Relaxed surfaces of ErAgPb (P-62m)

Miller indices refer to the conventional cell with roughly a = 7.5 Å, c = 4.5 Å. A slab's termination, or an adsorbate's site, needn't be the most stable one. Unless it was free, the lattice is the bulk crystal's, which may come from another functional.

A (11-21) slab (9 Ag, 9 Er and 9 Pb atoms), relaxed in RPBE with the first 14 atoms held:
27
Lattice="8.8813 0 0 -0.8717 8.8384 0 0 0 22.6207" pbc="T T F"
Pb 3.296 3.637 6.232
Ag 1.421 1.568 6.753
Ag 6.035 4.395 7.109
Ag 3.782 6.437 7.109
Er 7.088 7.821 7.211
Pb 7.582 2.02 7.625
Pb 1.266 7.744 7.625
Er 4.575 1.058 7.677
Er 0.604 4.657 7.677
Ag 3.638 4.015 9.319
Pb 5.63 6.213 9.338
Er 1.398 1.543 9.747
Ag 6.889 0.22 10.079
Ag -0.457 6.878 10.079
Er 7.007 3.51 10.607
Er 2.806 7.318 10.607
Pb 4.393 1.625 10.776
Pb 1.186 4.532 10.776
Pb 7.918 8.737 12.372
Ag 5.882 6.491 12.544
Er 3.825 4.221 12.592
Ag 2.682 0.466 12.854
Ag 0.201 2.715 12.854
Er 5.954 0.87 13.321
Er 0.282 6.011 13.321
Pb 6.691 3.982 14.013
Pb 3.306 7.05 14.013

A (11-21) slab (9 Ag, 9 Er and 9 Pb atoms), relaxed in RPBE with the first 15 atoms held:
27
Lattice="8.8813 0 0 -0.8717 8.8384 0 0 0 22.6207" pbc="T T F"
Pb 6.704 3.995 6.103
Pb 3.318 7.064 6.103
Er 5.977 0.879 6.772
Er 0.288 6.034 6.772
Ag 2.697 0.479 7.269
Ag 0.212 2.731 7.269
Er 3.838 4.235 7.528
Ag 5.893 6.503 7.57
Pb 7.931 8.752 7.753
Pb 4.441 1.633 9.319
Pb 1.19 4.58 9.319
Er 7.028 3.541 9.523
Er 2.834 7.342 9.523
Ag 6.889 0.22 10.041
Ag -0.457 6.878 10.041
Er 1.306 1.441 10.317
Pb 5.561 6.137 10.469
Ag 3.493 3.854 11
Er 4.519 1.019 12.441
Er 0.571 4.597 12.441
Pb 7.538 1.954 12.522
Pb 1.205 7.694 12.522
Ag 5.983 4.383 12.837
Ag 3.775 6.384 12.837
Er 6.958 7.678 12.769
Ag 1.416 1.563 13.332
Pb 3.283 3.623 14.017

A (11-21) slab with CO added as an adsorbate (9 Ag, 1 C, 9 Er, 1 O and 9 Pb atoms), relaxed in RPBE with the first 15 atoms held:
29
Lattice="8.8813 0 0 -0.8717 8.8384 0 0 0 22.6207" pbc="T T F"
Pb 6.704 3.995 6.103
Pb 3.318 7.064 6.103
Er 5.977 0.879 6.772
Er 0.288 6.034 6.772
Ag 2.697 0.479 7.269
Ag 0.212 2.731 7.269
Er 3.838 4.235 7.528
Ag 5.893 6.503 7.57
Pb 7.931 8.752 7.753
Pb 4.441 1.633 9.319
Pb 1.19 4.58 9.319
Er 7.028 3.541 9.523
Er 2.834 7.342 9.523
Ag 6.889 0.22 10.041
Ag -0.457 6.878 10.041
Er 1.281 1.443 10.313
Pb 5.58 6.168 10.543
Ag 3.454 3.802 11.029
Er 4.577 1.049 12.396
Pb 1.234 7.827 12.394
Pb 7.613 1.864 12.516
Er 0.442 4.691 12.51
Ag 5.947 4.194 12.706
Ag 3.594 6.249 12.723
Er 7.063 7.556 13.006
Ag 1.522 1.686 13.333
Pb 3.355 3.69 14.159
C 8.104 5.688 14.188
O 7.435 6.411 14.94

A (11-21) slab with CO added as an adsorbate (9 Ag, 1 C, 9 Er, 1 O and 9 Pb atoms), relaxed in RPBE with the first 14 atoms held:
29
Lattice="8.8813 0 0 -0.8717 8.8384 0 0 0 22.6207" pbc="T T F"
Pb 3.296 3.637 6.232
Ag 1.421 1.568 6.753
Ag 6.035 4.395 7.109
Ag 3.782 6.437 7.109
Er 7.088 7.821 7.211
Pb 7.582 2.02 7.625
Pb 1.266 7.744 7.625
Er 4.575 1.058 7.677
Er 0.604 4.657 7.677
Ag 3.638 4.015 9.319
Pb 5.63 6.213 9.338
Er 1.398 1.543 9.747
Ag 6.889 0.22 10.079
Ag -0.457 6.878 10.079
Er 6.969 3.525 10.6
Er 2.819 7.281 10.617
Pb 4.388 1.619 10.78
Pb 1.177 4.513 10.78
Pb 7.855 8.703 12.366
Ag 5.815 6.452 12.514
Er 3.745 4.142 12.747
Ag 2.635 0.323 12.771
Ag 0.088 2.674 12.779
Er 0.324 6.06 13.305
Er 5.874 0.985 13.428
Pb 6.774 4.08 14.05
Pb 3.338 7.056 14.056
C 4.201 2.238 14.391
O 3.278 2.947 14.765

A (11-21) slab with CO added as an adsorbate (9 Ag, 1 C, 9 Er, 1 O and 9 Pb atoms), relaxed in RPBE with the first 14 atoms held:
29
Lattice="8.8813 0 0 -0.8717 8.8384 0 0 0 22.6207" pbc="T T F"
Pb 3.296 3.637 6.232
Ag 1.421 1.568 6.753
Ag 6.035 4.395 7.109
Ag 3.782 6.437 7.109
Er 7.088 7.821 7.211
Pb 7.582 2.02 7.625
Pb 1.266 7.744 7.625
Er 4.575 1.058 7.677
Er 0.604 4.657 7.677
Ag 3.638 4.015 9.319
Pb 5.63 6.213 9.338
Er 1.398 1.543 9.747
Ag 6.889 0.22 10.079
Ag -0.457 6.878 10.079
Er 7.001 3.503 10.613
Er 2.803 7.318 10.597
Pb 4.392 1.614 10.772
Pb 1.185 4.53 10.78
Pb 7.912 8.727 12.376
Ag 5.877 6.463 12.527
Er 3.828 4.201 12.586
Ag 2.684 0.434 12.843
Ag 0.186 2.711 12.855
Er 0.258 5.989 13.327
Er 5.957 0.838 13.367
Pb 6.684 3.975 14.037
Pb 3.298 7.022 14.019
C 6.633 0.125 15.629
O 6.092 8.635 16.682

A (20-21) slab (9 Ag, 9 Er and 9 Pb atoms), relaxed in RPBE with the first 9 atoms held:
27
Lattice="7.5991 0 0 3.7995 11.3064 0 0 0 22.4151" pbc="T T F"
Ag 1.875 1.869 10.316
Pb 3.8 6.884 11.208
Er 5.434 9.659 11.279
Ag 6.662 0.924 11.636
Er 4.331 3.738 11.653
Pb 7.599 3.738 11.653
Ag 6.662 6.552 11.671
Er 9.233 9.123 12.028
Pb 3.8 0.592 12.099
Pb 3.631 3.226 8.185
Ag 5.571 9.48 8.205
Pb 7.561 0.31 8.584
Er 5.434 5.861 8.809
Er 4.362 0.109 9.054
Ag 6.369 2.967 9.105
Pb 7.762 8.02 9.162
Ag 10.507 8.906 9.217
Er 9.266 5.295 9.524
Ag 1.897 5.598 13.077
Er 1.661 2.037 13.782
Ag 6.503 9.991 14.058
Ag 6.348 4.806 14.162
Er 4.44 7.38 14.231
Pb 3.642 10.604 14.221
Er 5.53 1.798 14.379
Pb 7.723 7.449 14.556
Pb 3.614 4.234 15.107

A (20-21) slab (9 Ag, 9 Er and 9 Pb atoms), relaxed in RPBE with the first 12 atoms held:
27
Lattice="7.5991 0 0 3.7995 11.3064 0 0 0 22.4151" pbc="T T F"
Pb 3.631 3.226 6.935
Ag 5.571 9.48 6.955
Pb 7.561 0.31 7.334
Er 5.434 5.861 7.559
Er 4.362 0.109 7.804
Ag 6.369 2.967 7.855
Pb 7.762 8.02 7.912
Ag 10.507 8.906 7.967
Er 9.266 5.295 8.274
Ag 1.875 1.869 9.066
Pb 3.8 6.884 9.958
Er 5.434 9.659 10.029
Ag 6.916 0.497 10.281
Er 4.209 3.721 10.333
Pb 7.548 3.649 10.521
Ag 6.812 6.829 10.594
Pb 3.934 0.493 10.821
Er 9.214 8.978 10.951
Ag 9.467 5.585 11.837
Er 1.772 1.886 12.501
Ag 6.545 9.892 12.791
Ag 6.363 4.885 12.927
Er 5.689 1.829 12.961
Er 4.446 7.32 13.004
Pb 3.686 10.539 13.048
Pb 7.795 7.407 13.53
Pb 3.649 4.148 13.782

A (20-21) slab (9 Ag, 9 Er and 9 Pb atoms), relaxed in RPBE with the first 17 atoms held:
27
Lattice="7.5991 0 0 3.7995 11.3064 0 0 0 22.4151" pbc="T T F"
Pb 3.614 4.234 6.058
Pb 7.723 7.449 6.61
Er 5.53 1.798 6.787
Er 4.44 7.38 6.934
Pb 3.642 10.604 6.944
Ag 6.348 4.806 7.003
Ag 6.503 9.991 7.107
Er 1.661 2.037 7.384
Ag 1.897 5.598 8.088
Pb 3.8 0.592 9.066
Er 9.233 9.123 9.137
Ag 6.662 0.924 9.529
Er 4.331 3.738 9.512
Pb 7.599 3.738 9.512
Ag 6.662 6.552 9.494
Er 5.434 9.659 9.886
Pb 3.8 6.884 9.958
Ag 1.9 1.897 10.97
Er 9.274 5.29 11.648
Pb 7.771 8.022 12.004
Ag 10.519 8.894 11.951
Er 4.367 0.113 12.116
Ag 6.388 2.965 12.062
Er 5.447 5.867 12.352
Pb 7.548 0.296 12.595
Pb 3.666 3.249 13.019
Ag 5.584 9.491 12.959

A (20-21) slab with CO added as an adsorbate (9 Ag, 1 C, 9 Er, 1 O and 9 Pb atoms), relaxed in RPBE with the first 17 atoms held:
29
Lattice="7.5991 0 0 3.7995 11.3064 0 0 0 22.4151" pbc="T T F"
Pb 3.614 4.234 6.058
Pb 7.723 7.449 6.61
Er 5.53 1.798 6.787
Er 4.44 7.38 6.934
Pb 3.642 10.604 6.944
Ag 6.348 4.806 7.003
Ag 6.503 9.991 7.107
Er 1.661 2.037 7.384
Ag 1.897 5.598 8.088
Pb 3.8 0.592 9.066
Er 9.233 9.123 9.137
Ag 6.662 0.924 9.529
Er 4.331 3.738 9.512
Pb 7.599 3.738 9.512
Ag 6.662 6.552 9.494
Er 5.434 9.659 9.886
Pb 3.8 6.884 9.958
Ag 1.891 1.902 10.946
Er 9.174 5.35 11.766
Pb 7.746 8.146 11.845
Ag 6.242 2.819 11.926
Ag 10.517 8.919 11.93
Er 4.332 0.152 12.131
Er 5.544 5.823 12.504
Pb 7.556 0.31 12.631
Pb 3.587 3.211 13.018
Ag 5.566 9.486 12.974
C 7.739 5.468 13.561
O 6.836 5.545 14.399

A (20-21) slab with CO added as an adsorbate (9 Ag, 1 C, 9 Er, 1 O and 9 Pb atoms), relaxed in RPBE with the first 12 atoms held:
29
Lattice="7.5991 0 0 3.7995 11.3064 0 0 0 22.4151" pbc="T T F"
Pb 3.631 3.226 6.935
Ag 5.571 9.48 6.955
Pb 7.561 0.31 7.334
Er 5.434 5.861 7.559
Er 4.362 0.109 7.804
Ag 6.369 2.967 7.855
Pb 7.762 8.02 7.912
Ag 10.507 8.906 7.967
Er 9.266 5.295 8.274
Ag 1.875 1.869 9.066
Pb 3.8 6.884 9.958
Er 5.434 9.659 10.029
Ag 6.871 0.495 10.259
Er 4.217 3.719 10.364
Pb 7.559 3.603 10.526
Ag 6.844 6.834 10.579
Pb 3.896 0.523 10.836
Er 9.201 9.014 10.899
Ag 1.898 5.534 11.825
Er 1.787 1.92 12.746
Ag 6.569 9.884 12.776
Ag 6.429 4.93 12.871
Er 4.471 7.328 12.989
Pb 3.686 10.455 12.956
Er 5.745 1.803 13.053
Pb 7.868 7.416 13.529
Pb 3.757 4.256 13.809
C 7.555 2.013 14.399
O 1.031 2.198 14.962

A (20-21) slab with CO added as an adsorbate (9 Ag, 1 C, 9 Er, 1 O and 9 Pb atoms), relaxed in RPBE with the first 17 atoms held:
29
Lattice="7.5991 0 0 3.7995 11.3064 0 0 0 22.4151" pbc="T T F"
Pb 3.614 4.234 6.058
Pb 7.723 7.449 6.61
Er 5.53 1.798 6.787
Er 4.44 7.38 6.934
Pb 3.642 10.604 6.944
Ag 6.348 4.806 7.003
Ag 6.503 9.991 7.107
Er 1.661 2.037 7.384
Ag 1.897 5.598 8.088
Pb 3.8 0.592 9.066
Er 9.233 9.123 9.137
Ag 6.662 0.924 9.529
Er 4.331 3.738 9.512
Pb 7.599 3.738 9.512
Ag 6.662 6.552 9.494
Er 5.434 9.659 9.886
Pb 3.8 6.884 9.958
Ag 1.894 1.893 10.96
Er 9.277 5.303 11.632
Ag 6.339 2.935 12.026
Pb 7.752 8.014 11.989
Ag 10.497 8.879 11.951
Er 4.343 0.085 12.119
Er 5.391 5.88 12.427
Pb 7.537 0.286 12.582
Pb 3.644 3.227 13.027
Ag 5.558 9.46 12.956
C 4.674 6.597 14.665
O 4.351 6.845 15.745
